Relaxed structures: Pmmn Cu3Al(100) on P-3m1 Co2AlSi2(0001)

4 cells of Cu3Al(100) on 7 of Co2AlSi2(0001), with [012] along [5-4-10]; the film is strained by +0.8% and −1.1% in the plane and +0.2% along its normal. The learned potential PET-MAD placed the film on the substrate, for up to three pairs of terminations. DFT then relaxed up to 6 Å on each side of the interface, with the rest of the substrate held and the rest of the film rigid, and the same atoms of each slab alone.

The strained slab of Pmmn Cu3Al(100) alone (24 Al and 72 Cu atoms), relaxed in r2SCAN+rVV10:
96
Lattice="-1.9419 10.0906 0 -7.7678 -6.7271 0 0 0 24" pbc="T T F"
Al -7.613 -3.989 6.692
Al -3.729 -0.625 6.692
Al -6.642 2.738 6.692
Al -2.758 6.102 6.692
Cu -5.663 -2.314 6.807
Cu -8.094 -1.473 6.799
Cu -6.148 0.207 6.798
Cu -8.575 1.049 6.807
Cu -1.779 1.049 6.807
Cu -4.211 1.891 6.799
Cu -9.061 3.57 6.798
Cu -2.264 3.57 6.798
Cu -4.692 4.413 6.807
Cu -7.123 5.255 6.799
Cu -5.177 6.934 6.798
Cu -3.239 8.618 6.799
Cu -6.172 -3.743 8.862
Cu -4.208 -2.04 8.865
Al -6.655 -1.206 8.869
Cu -2.288 -0.38 8.863
Cu -4.705 0.468 8.886
Cu -7.121 1.323 8.865
Cu -0.324 1.323 8.865
Al -2.771 2.157 8.869
Cu -5.201 2.984 8.862
Cu -7.618 3.832 8.886
Cu -0.821 3.832 8.885
Cu -3.237 4.687 8.865
Al -5.684 5.521 8.869
Cu -1.317 6.347 8.863
Cu -3.734 7.195 8.886
Al -1.8 8.884 8.868
Cu -5.672 -2.353 10.943
Cu -8.11 -1.498 10.948
Cu -6.174 0.18 10.948
Cu -8.585 1.011 10.943
Cu -1.788 1.011 10.943
Cu -4.226 1.866 10.948
Cu -9.086 3.544 10.948
Cu -2.29 3.543 10.948
Cu -4.701 4.374 10.943
Cu -7.139 5.229 10.948
Cu -5.203 6.907 10.948
Cu -3.255 8.593 10.948
Al -7.622 -4.025 10.954
Al -3.738 -0.661 10.954
Al -6.651 2.703 10.954
Al -2.767 6.066 10.954
Cu -6.16 -3.73 13.037
Cu -4.213 -2.047 13.04
Al -6.651 -1.199 13.038
Cu -2.277 -0.367 13.037
Cu -4.704 0.478 13.039
Cu -7.126 1.317 13.04
Cu -0.33 1.317 13.04
Al -2.767 2.164 13.038
Cu -5.189 2.997 13.037
Cu -7.617 3.842 13.039
Cu -0.82 3.842 13.039
Cu -3.242 4.68 13.04
Al -5.68 5.528 13.038
Cu -1.306 6.361 13.037
Cu -3.733 7.205 13.039
Al -1.796 8.891 13.038
Al -7.614 -4.015 15.119
Cu -5.679 -2.326 15.106
Cu -8.096 -1.479 15.109
Al -3.73 -0.652 15.119
Cu -6.165 0.187 15.11
Cu -8.592 1.037 15.106
Cu -1.795 1.037 15.106
Cu -4.212 1.884 15.109
Al -6.643 2.712 15.119
Cu -9.078 3.55 15.11
Cu -2.281 3.55 15.11
Cu -4.708 4.401 15.106
Cu -7.125 5.248 15.109
Al -2.759 6.075 15.119
Cu -5.194 6.914 15.11
Cu -3.241 8.611 15.109
Cu -6.161 -3.718 17.187
Cu -4.216 -2.039 17.188
Cu -2.277 -0.354 17.187
Cu -4.704 0.482 17.183
Cu -7.129 1.325 17.188
Cu -0.333 1.325 17.188
Cu -5.19 3.009 17.187
Cu -7.616 3.845 17.183
Cu -0.82 3.845 17.183
Cu -3.245 4.688 17.188
Cu -1.306 6.373 17.187
Cu -3.732 7.209 17.183
Al -6.646 -1.199 17.276
Al -2.762 2.164 17.276
Al -5.675 5.528 17.276
Al -1.791 8.892 17.276
